Relaxed structures from a DFT study of Si substituting for Mo at the coincidence interface of tetragonal MoSi2(110) with Ti-terminated TiN(111)

They can include metastable forms and reference structures, such as a clean host or a free molecule. Learned potentials proposed many of the starting structures, and made any amorphous part.

A periodic cell (Mo23N27Si49Ti36), relaxed in r2SCAN with the first 30 atoms held:
135
Lattice="9.0347 0 0 4.4959 7.8367 0 1.122 0.6498 23.1592" pbc="T T T"
N 4.575 0.824 18.735
N 7.619 0.826 18.731
N 10.599 6.022 18.735
N 1.582 0.815 18.808
N 3.077 3.427 18.798
N 6.093 3.426 18.796
N 9.101 3.43 18.808
N 4.576 6.045 18.796
N 7.597 6.046 18.795
Ti 10.593 7.781 19.708
Ti 4.598 2.538 19.904
Ti 7.581 2.529 19.942
Ti 9.111 5.201 19.949
Ti 12.098 5.189 19.904
Ti 7.618 7.779 19.949
Ti 13.574 7.781 19.942
Ti 10.602 2.553 20.034
Ti 6.102 5.18 20.008
Si 3.794 1.314 22.154
Si 8.425 1.292 22.162
Si 6.063 2.586 22.18
Si 10.635 5.101 22.154
Si 12.868 6.437 22.18
Si 8.304 6.455 22.191
Mo 10.596 7.782 22.228
Mo 3.839 3.869 22.322
Mo 8.341 3.868 22.303
Mo 6.079 7.775 22.303
Si 10.629 2.568 22.502
Si 6.068 5.16 22.481
Mo 3.846 1.249 1.35
Si 6.104 2.562 1.345
Si 8.348 3.867 1.343
Mo 10.604 5.179 1.35
Si 3.832 6.484 1.344
Si 8.36 6.487 1.294
Si 6.081 7.782 1.343
Si 10.592 7.78 1.286
Mo 8.347 1.247 1.39
Si 1.607 2.576 1.413
Si 3.812 3.853 1.404
Mo 6.105 5.182 1.385
Si 2.733 0.606 3.616
Si 7.233 0.602 3.624
Si 4.959 1.893 3.612
Si 9.471 1.898 3.63
Mo 2.708 3.214 3.637
Mo 7.225 3.214 3.639
Si 4.983 4.531 3.623
Si 9.493 4.533 3.616
Si 7.214 5.824 3.612
Si 11.717 5.824 3.612
Mo 4.956 7.132 3.639
Mo 9.475 7.133 3.619
Si 8.372 6.494 5.836
Mo 3.839 1.26 5.894
Mo 8.357 1.253 5.901
Si 6.106 2.566 5.896
Si 10.633 2.571 5.897
Si 3.819 3.857 5.854
Si 8.342 3.862 5.893
Mo 6.092 5.174 5.902
Mo 10.61 5.167 5.894
Si 12.872 6.484 5.895
Si 6.073 7.779 5.894
Si 10.582 7.774 5.889
Si 7.252 0.613 8.117
Si 9.449 1.886 8.098
Si 4.93 4.501 8.059
Si 7.278 5.861 8.054
Mo 9.468 7.129 8.117
Si 2.721 0.602 8.177
Si 4.966 1.904 8.192
Mo 2.732 3.228 8.151
Mo 7.199 3.253 8.205
Si 9.484 4.525 8.177
Si 11.729 5.825 8.192
Mo 4.976 7.091 8.205
Si 6.158 5.211 10.012
Si 10.558 2.528 10.153
Si 10.604 7.788 10.194
Mo 8.344 1.246 10.341
Mo 3.838 1.227 10.382
Mo 10.581 5.182 10.383
Si 6.134 2.471 10.612
Si 8.441 3.754 10.636
Si 8.379 6.498 10.611
Si 12.801 6.556 10.613
Si 6.028 7.918 10.635
Si 3.588 3.724 10.717
Ti 10.625 2.567 12.644
Ti 6.082 5.168 12.594
Ti 10.577 7.771 12.681
Ti 4.595 2.57 12.791
Ti 7.593 2.578 12.812
Ti 9.077 5.169 12.788
Ti 12.123 5.171 12.79
Ti 7.573 7.766 12.787
Ti 13.622 7.769 12.812
N 3.075 1.692 13.906
N 6.097 1.688 13.902
N 9.12 1.695 13.904
N 4.609 4.315 13.906
N 7.567 4.316 13.905
N 10.605 4.29 13.906
N 6.082 6.88 13.905
N 9.086 6.908 13.906
N 12.106 6.914 13.903
Ti 1.579 0.834 15.108
Ti 4.608 0.811 15.075
Ti 7.587 0.807 15.084
Ti 3.068 3.423 15.1
Ti 6.09 3.447 15.106
Ti 9.116 3.419 15.108
Ti 4.592 6.032 15.106
Ti 7.571 6.03 15.101
Ti 10.604 6.058 15.074
N 4.577 2.567 16.336
N 7.612 2.569 16.338
N 10.61 2.558 16.343
N 9.096 5.157 16.337
N 12.111 5.156 16.336
N 7.572 7.787 16.338
N 10.593 7.781 16.312
N 13.623 7.788 16.338
N 6.09 5.173 16.368
Ti 6.1 1.706 17.542
Ti 9.073 6.9 17.541
Ti 12.122 6.907 17.541
Ti 3.083 1.689 17.582
Ti 9.108 1.688 17.592
Ti 4.596 4.307 17.61
Ti 7.587 4.301 17.627
Ti 10.607 4.298 17.582
Ti 6.08 6.905 17.627

A periodic cell (Mo23N27Si49Ti36), relaxed in r2SCAN with the first 30 atoms held:
135
Lattice="9.0347 0 0 4.4959 7.8367 0 1.122 0.6498 23.1592" pbc="T T T"
N 4.575 0.824 18.735
N 7.619 0.826 18.731
N 10.599 6.022 18.735
N 1.582 0.815 18.808
N 3.077 3.427 18.798
N 6.093 3.426 18.796
N 9.101 3.43 18.808
N 4.576 6.045 18.796
N 7.597 6.046 18.795
Ti 10.593 7.781 19.708
Ti 4.598 2.538 19.904
Ti 7.581 2.529 19.942
Ti 9.111 5.201 19.949
Ti 12.098 5.189 19.904
Ti 7.618 7.779 19.949
Ti 13.574 7.781 19.942
Ti 10.602 2.553 20.034
Ti 6.102 5.18 20.008
Si 3.794 1.314 22.154
Si 8.425 1.292 22.162
Si 6.063 2.586 22.18
Si 10.635 5.101 22.154
Si 12.868 6.437 22.18
Si 8.304 6.455 22.191
Mo 10.596 7.782 22.228
Mo 3.839 3.869 22.322
Mo 8.341 3.868 22.303
Mo 6.079 7.775 22.303
Si 10.629 2.568 22.502
Si 6.068 5.16 22.481
Si 6.104 2.559 1.35
Si 8.347 3.865 1.347
Si 3.832 6.48 1.348
Si 8.359 6.484 1.299
Si 6.081 7.777 1.348
Si 10.589 7.776 1.293
Mo 3.845 1.246 1.353
Mo 8.345 1.244 1.39
Si 1.608 2.573 1.417
Si 3.814 3.851 1.409
Mo 6.106 5.179 1.388
Mo 10.604 5.175 1.352
Si 2.734 0.597 3.62
Si 7.232 0.596 3.626
Si 4.96 1.888 3.62
Si 9.47 1.892 3.63
Mo 2.712 3.207 3.646
Mo 7.227 3.208 3.643
Si 4.986 4.527 3.641
Si 9.491 4.53 3.616
Si 7.213 5.818 3.641
Si 11.716 5.816 3.618
Mo 4.954 7.127 3.641
Mo 9.471 7.127 3.63
Mo 3.847 1.241 5.92
Mo 8.354 1.243 5.89
Si 6.115 2.571 5.902
Si 10.625 2.559 5.877
Si 3.839 3.862 5.885
Si 8.339 3.86 5.91
Mo 6.095 5.171 5.911
Mo 10.607 5.167 5.907
Si 8.359 6.474 5.896
Si 12.88 6.474 5.9
Si 6.07 7.759 5.897
Si 10.58 7.765 5.878
Si 7.251 0.61 8.106
Si 9.467 1.867 8.088
Mo 2.728 3.197 8.119
Si 11.727 5.787 8.143
Si 2.703 0.586 8.175
Si 4.976 1.921 8.162
Mo 7.237 3.234 8.186
Si 4.964 4.513 8.221
Si 9.513 4.489 8.2
Si 7.205 5.818 8.21
Mo 4.928 7.1 8.196
Mo 9.474 7.1 8.203
Si 10.571 2.573 10.154
Si 10.57 8.086 10.215
Mo 8.343 1.287 10.333
Mo 3.829 1.27 10.352
Mo 6.064 5.212 10.435
Si 6.11 2.649 10.529
Si 3.688 3.794 10.502
Si 8.398 3.793 10.543
Si 8.246 6.572 10.494
Si 12.917 6.617 10.535
Si 10.562 5.745 10.598
Si 6.043 7.929 10.565
Ti 10.628 2.507 12.636
Ti 9.078 5.208 12.638
Ti 12.124 5.185 12.643
Ti 4.602 2.602 12.746
Ti 10.599 7.76 12.684
Ti 7.59 2.595 12.778
Ti 7.569 7.772 12.755
Ti 13.63 7.771 12.791
Ti 6.089 5.173 12.968
N 10.607 4.288 13.818
N 3.098 1.689 13.877
N 6.092 1.683 13.87
N 9.102 1.696 13.884
N 4.555 4.304 13.925
N 7.619 4.302 13.928
N 6.086 6.925 13.942
N 9.094 6.912 13.878
N 12.108 6.915 13.888
Ti 10.606 6.033 15.025
Ti 1.578 0.82 15.1
Ti 4.599 0.823 15.056
Ti 7.596 0.826 15.071
Ti 3.088 3.438 15.075
Ti 6.085 3.413 15.138
Ti 9.1 3.439 15.08
Ti 4.551 6.04 15.122
Ti 7.619 6.048 15.123
N 4.567 2.564 16.333
N 7.622 2.565 16.335
N 10.61 2.565 16.331
N 9.11 5.158 16.33
N 12.098 5.156 16.331
N 7.577 7.796 16.338
N 10.595 7.778 16.295
N 13.618 7.796 16.339
N 6.091 5.175 16.376
Ti 6.099 1.706 17.538
Ti 9.078 6.901 17.54
Ti 12.119 6.909 17.538
Ti 3.087 1.69 17.576
Ti 9.106 1.688 17.587
Ti 4.591 4.305 17.613
Ti 7.59 4.297 17.625
Ti 10.609 4.305 17.571
Ti 6.08 6.907 17.634

A periodic cell (Mo23N27Si49Ti36), relaxed in r2SCAN with the first 30 atoms held:
135
Lattice="9.0347 0 0 4.4959 7.8367 0 1.122 0.6498 23.1592" pbc="T T T"
N 4.575 0.824 18.735
N 7.619 0.826 18.731
N 10.599 6.022 18.735
N 1.582 0.815 18.808
N 3.077 3.427 18.798
N 6.093 3.426 18.796
N 9.101 3.43 18.808
N 4.576 6.045 18.796
N 7.597 6.046 18.795
Ti 10.593 7.781 19.708
Ti 4.598 2.538 19.904
Ti 7.581 2.529 19.942
Ti 9.111 5.201 19.949
Ti 12.098 5.189 19.904
Ti 7.618 7.779 19.949
Ti 13.574 7.781 19.942
Ti 10.602 2.553 20.034
Ti 6.102 5.18 20.008
Si 3.794 1.314 22.154
Si 8.425 1.292 22.162
Si 6.063 2.586 22.18
Si 10.635 5.101 22.154
Si 12.868 6.437 22.18
Si 8.304 6.455 22.191
Mo 10.596 7.782 22.228
Mo 3.839 3.869 22.322
Mo 8.341 3.868 22.303
Mo 6.079 7.775 22.303
Si 10.629 2.568 22.502
Si 6.068 5.16 22.481
Si 6.11 2.564 1.338
Si 8.355 3.868 1.336
Si 3.84 6.483 1.341
Si 8.365 6.487 1.284
Si 6.088 7.782 1.335
Si 10.598 7.78 1.274
Mo 8.353 1.248 1.389
Mo 3.851 1.253 1.352
Si 1.616 2.578 1.412
Si 3.819 3.855 1.406
Mo 6.112 5.182 1.385
Mo 10.613 5.177 1.351
Si 2.741 0.602 3.6
Si 7.25 0.603 3.606
Si 4.978 1.898 3.598
Si 9.482 1.898 3.624
Mo 7.241 3.216 3.629
Si 5.001 4.536 3.636
Si 9.502 4.535 3.603
Si 7.222 5.821 3.611
Si 11.731 5.826 3.604
Mo 4.968 7.131 3.629
Mo 9.486 7.131 3.606
Mo 2.721 3.22 3.662
Si 8.361 6.509 5.801
Si 10.589 7.799 5.817
Mo 8.365 1.243 5.87
Mo 3.86 1.265 5.874
Si 6.121 2.58 5.885
Si 10.638 2.555 5.884
Si 3.872 3.868 5.891
Si 8.354 3.855 5.88
Mo 6.138 5.189 5.904
Mo 10.618 5.19 5.921
Si 12.911 6.477 5.875
Si 6.097 7.781 5.889
Si 9.648 6.703 8.043
Si 7.279 0.597 8.091
Si 9.494 1.819 8.097
Mo 2.743 3.209 8.127
Si 2.775 0.6 8.175
Si 4.966 1.878 8.165
Mo 7.237 3.183 8.155
Si 9.512 4.319 8.18
Si 5.034 4.476 8.232
Si 11.902 5.711 8.157
Si 7.244 5.798 8.232
Mo 4.994 7.101 8.161
Si 10.525 7.8 10.13
Si 10.596 2.527 10.177
Mo 8.328 1.224 10.319
Mo 10.597 5.213 10.29
Mo 3.846 1.259 10.367
Mo 6.147 5.188 10.427
Si 6.129 2.536 10.54
Si 3.778 3.839 10.533
Si 12.848 6.513 10.536
Si 8.422 3.784 10.57
Si 8.397 6.533 10.623
Si 6.055 7.861 10.565
Ti 10.599 2.561 12.638
Ti 10.557 7.765 12.643
Ti 12.124 5.166 12.748
Ti 4.588 2.583 12.752
Ti 7.574 2.571 12.783
Ti 9.05 5.175 12.76
Ti 7.558 7.752 12.776
Ti 13.6 7.762 12.781
Ti 6.072 5.172 12.955
N 3.074 1.691 13.876
N 6.081 1.682 13.889
N 9.099 1.687 13.88
N 4.554 4.29 13.942
N 7.595 4.288 13.941
N 10.599 4.298 13.867
N 6.064 6.927 13.946
N 9.077 6.908 13.907
N 12.089 6.908 13.888
Ti 1.568 0.816 15.106
Ti 4.593 0.814 15.058
Ti 7.586 0.81 15.061
Ti 3.069 3.428 15.095
Ti 6.076 3.418 15.136
Ti 9.092 3.428 15.103
Ti 4.556 6.041 15.136
Ti 7.589 6.044 15.14
Ti 10.593 6.047 15.054
N 4.563 2.559 16.342
N 7.61 2.558 16.34
N 10.603 2.557 16.344
N 9.099 5.154 16.342
N 12.094 5.154 16.341
N 7.569 7.796 16.344
N 10.587 7.78 16.302
N 13.611 7.797 16.342
N 6.082 5.171 16.385
Ti 6.097 1.703 17.542
Ti 9.072 6.901 17.545
Ti 12.116 6.908 17.541
Ti 3.083 1.689 17.582
Ti 9.103 1.686 17.589
Ti 4.589 4.304 17.619
Ti 7.586 4.298 17.634
Ti 10.605 4.3 17.581
Ti 6.076 6.907 17.635

A slab (Mo23N27Si49Ti36, net moment 3.9 μB), relaxed in r2SCAN with the first 30 atoms held:
135
Lattice="9.0347 0 0 4.4959 7.8367 0 0 0 33.79" pbc="T T F"
N 1.582 0.814 12.535
N 4.575 0.823 12.461
N 7.62 0.825 12.458
N 3.077 3.426 12.525
N 6.094 3.425 12.522
N 9.102 3.429 12.535
N 4.577 6.044 12.522
N 7.598 6.045 12.522
N 10.599 6.021 12.461
Ti 10.594 7.78 13.434
Ti 4.599 2.537 13.63
Ti 3.063 5.188 13.63
Ti 7.581 2.528 13.669
Ti 6.103 5.179 13.734
Ti 9.111 5.2 13.676
Ti 4.539 7.78 13.669
Ti 7.618 7.778 13.676
Ti 1.567 2.552 13.761
Si 3.794 1.313 15.881
Si 8.425 1.291 15.889
Si 6.064 2.585 15.906
Si 10.635 5.1 15.881
Si 3.833 6.436 15.906
Si 8.305 6.454 15.917
Mo 3.84 3.868 16.049
Mo 8.342 3.867 16.03
Mo 6.08 7.774 16.03
Mo 10.596 7.781 15.954
Si 1.594 2.567 16.229
Si 6.069 5.159 16.208
Si 7.575 4.304 4.614
Ti 1.573 2.562 6.489
Ti 4.599 2.568 6.49
Ti 7.603 2.6 6.511
Ti 9.064 5.149 6.509
Ti 3.08 5.176 6.501
Ti 6.121 5.153 6.516
Ti 4.575 7.78 6.501
Ti 7.584 7.774 6.49
Ti 10.606 7.78 6.501
N 3.084 1.689 7.583
N 6.089 1.687 7.595
N 9.123 1.686 7.603
N 4.577 4.293 7.604
N 10.615 4.29 7.6
N 6.086 6.923 7.605
N 9.091 6.92 7.596
N 12.109 6.911 7.609
N 7.597 4.3 7.706
Ti 1.586 0.818 8.815
Ti 4.588 0.82 8.791
Ti 7.608 0.825 8.797
Ti 3.081 3.425 8.81
Ti 6.079 3.421 8.833
Ti 9.117 3.422 8.839
Ti 4.585 6.038 8.813
Ti 10.597 6.035 8.795
Ti 7.59 6.057 8.833
N 10.596 7.783 10.041
N 1.577 2.556 10.078
N 4.578 2.563 10.068
N 7.611 2.562 10.071
N 3.077 5.157 10.063
N 6.088 5.173 10.09
N 9.1 5.16 10.069
N 4.588 7.788 10.065
N 7.576 7.788 10.069
Ti 3.087 1.688 11.308
Ti 6.101 1.701 11.27
Ti 9.103 1.681 11.324
Ti 4.593 4.307 11.337
Ti 7.589 4.3 11.35
Ti 10.611 4.301 11.317
Ti 9.078 6.902 11.271
Ti 12.121 6.907 11.263
Ti 6.078 6.905 11.352
Si 2.709 0.593 18.235
Si 7.218 0.592 18.183
Mo 4.968 1.898 18.226
Si 7.224 3.209 18.236
Si 9.471 4.516 18.235
Mo 11.727 5.826 18.226
Si 4.953 7.131 18.236
Si 9.48 7.135 18.186
Mo 9.466 1.894 18.266
Si 2.727 3.224 18.307
Si 4.937 4.503 18.296
Mo 7.229 5.831 18.264
Si 3.854 1.251 20.502
Si 8.357 1.251 20.521
Si 1.558 2.546 20.527
Si 6.082 2.543 20.499
Mo 3.832 3.863 20.521
Mo 8.35 3.858 20.506
Si 6.104 5.179 20.528
Si 10.612 5.182 20.502
Si 3.807 6.472 20.499
Si 8.335 6.471 20.521
Mo 6.075 7.785 20.507
Mo 10.594 7.78 20.502
Si 2.704 0.587 22.768
Si 7.21 0.587 22.77
Mo 4.964 1.904 22.766
Mo 9.48 1.902 22.785
Si 2.714 3.216 22.78
Si 7.226 3.219 22.768
Si 4.959 4.516 22.8
Si 9.463 4.515 22.768
Mo 7.215 5.822 22.759
Mo 11.73 5.82 22.766
Si 4.961 7.128 22.768
Si 9.471 7.129 22.788
Si 3.85 1.258 25.042
Si 6.079 2.548 25.042
Mo 3.849 3.873 25.031
Mo 8.345 3.866 25.011
Si 10.616 5.176 25.042
Si 3.809 6.467 25.042
Mo 6.08 7.777 25.011
Mo 10.575 7.769 25.029
Si 8.364 1.256 25.062
Si 1.563 2.55 25.063
Si 6.131 5.195 25.108
Si 8.296 6.449 25.106
Si 2.675 0.605 27.248
Mo 4.964 1.903 27.192
Mo 9.481 1.903 27.196
Si 7.254 3.201 27.248
Si 9.464 4.482 27.247
Mo 11.73 5.822 27.192
Si 4.961 7.162 27.248
Si 7.183 0.572 27.314
Si 2.746 3.235 27.315
Si 4.931 4.5 27.295
Si 9.494 7.143 27.294

A slab (Mo23N27Si49Ti36, net moment 5.3 μB), relaxed in r2SCAN with the first 30 atoms held:
135
Lattice="9.0347 0 0 4.4959 7.8367 0 0 0 33.79" pbc="T T F"
N 1.582 0.814 12.535
N 4.575 0.823 12.461
N 7.62 0.825 12.458
N 3.077 3.426 12.525
N 6.094 3.425 12.522
N 9.102 3.429 12.535
N 4.577 6.044 12.522
N 7.598 6.045 12.522
N 10.599 6.021 12.461
Ti 10.594 7.78 13.434
Ti 4.599 2.537 13.63
Ti 3.063 5.188 13.63
Ti 7.581 2.528 13.669
Ti 6.103 5.179 13.734
Ti 9.111 5.2 13.676
Ti 4.539 7.78 13.669
Ti 7.618 7.778 13.676
Ti 1.567 2.552 13.761
Si 3.794 1.313 15.881
Si 8.425 1.291 15.889
Si 6.064 2.585 15.906
Si 10.635 5.1 15.881
Si 3.833 6.436 15.906
Si 8.305 6.454 15.917
Mo 3.84 3.868 16.049
Mo 8.342 3.867 16.03
Mo 6.08 7.774 16.03
Mo 10.596 7.781 15.954
Si 1.594 2.567 16.229
Si 6.069 5.159 16.208
Ti 1.579 2.559 6.5
Ti 4.592 2.563 6.502
Ti 7.603 2.562 6.502
Ti 3.082 5.17 6.502
Ti 6.09 5.171 6.503
Ti 9.098 5.17 6.502
Ti 4.58 7.781 6.502
Ti 7.586 7.781 6.502
Ti 10.6 7.784 6.502
N 3.084 1.689 7.608
N 6.099 1.69 7.604
N 9.113 1.69 7.609
N 4.586 4.3 7.611
N 7.598 4.3 7.611
N 10.608 4.297 7.608
N 6.084 6.913 7.611
N 9.094 6.911 7.606
N 12.109 6.911 7.605
Ti 1.583 0.817 8.826
Ti 4.592 0.818 8.803
Ti 7.609 0.818 8.803
Ti 3.081 3.428 8.822
Ti 6.093 3.43 8.82
Ti 9.105 3.429 8.826
Ti 4.581 6.041 8.82
Ti 7.59 6.04 8.82
Ti 10.603 6.038 8.803
N 10.598 7.782 10.043
N 1.576 2.557 10.073
N 4.581 2.565 10.065
N 7.611 2.565 10.067
N 3.078 5.159 10.065
N 6.091 5.172 10.085
N 9.097 5.159 10.066
N 4.586 7.787 10.067
N 7.576 7.786 10.066
Ti 3.088 1.688 11.316
Ti 6.101 1.703 11.27
Ti 9.104 1.684 11.322
Ti 4.595 4.305 11.335
Ti 10.609 4.301 11.316
Ti 9.076 6.901 11.271
Ti 12.121 6.907 11.27
Ti 7.589 4.3 11.35
Ti 6.08 6.905 11.35
Si 2.708 0.595 18.231
Si 7.218 0.594 18.177
Mo 4.967 1.899 18.235
Si 7.224 3.211 18.232
Si 9.471 4.518 18.231
Mo 11.726 5.829 18.235
Si 4.952 7.134 18.232
Si 9.482 7.138 18.182
Mo 9.467 1.897 18.275
Si 2.727 3.225 18.302
Si 4.933 4.503 18.291
Mo 7.228 5.832 18.271
Si 3.852 1.257 20.503
Si 8.356 1.256 20.519
Si 1.555 2.55 20.524
Si 6.081 2.545 20.5
Mo 3.827 3.866 20.525
Mo 8.347 3.865 20.523
Si 6.1 5.182 20.51
Si 10.612 5.185 20.503
Si 3.804 6.478 20.5
Si 8.337 6.478 20.503
Mo 6.076 7.786 20.523
Mo 10.596 7.786 20.507
Si 9.489 7.149 22.744
Si 2.697 0.602 22.776
Si 7.211 0.596 22.777
Mo 4.961 1.911 22.78
Mo 9.478 1.908 22.803
Si 2.708 3.221 22.787
Si 7.227 3.217 22.776
Si 4.935 4.511 22.755
Si 9.466 4.514 22.776
Mo 7.212 5.829 22.77
Mo 11.728 5.827 22.78
Si 4.953 7.142 22.776
Si 6.068 5.169 24.943
Si 8.353 6.492 24.94
Mo 3.845 3.881 25.026
Mo 10.574 7.779 25.024
Si 3.845 1.274 25.07
Si 8.361 1.264 25.058
Si 6.078 2.549 25.07
Si 1.56 2.558 25.06
Mo 8.328 3.898 25.061
Si 10.618 5.179 25.07
Si 3.8 6.481 25.07
Mo 6.09 7.762 25.061
Si 7.209 5.832 27.065
Mo 4.961 1.913 27.211
Mo 9.478 1.912 27.189
Mo 11.725 5.831 27.211
Si 7.192 0.588 27.333
Si 2.729 3.237 27.334
Si 4.868 4.476 27.324
Si 9.549 7.187 27.323
Si 2.645 0.712 27.364
Si 7.277 3.112 27.364
Si 9.532 4.419 27.365
Si 4.884 7.242 27.363
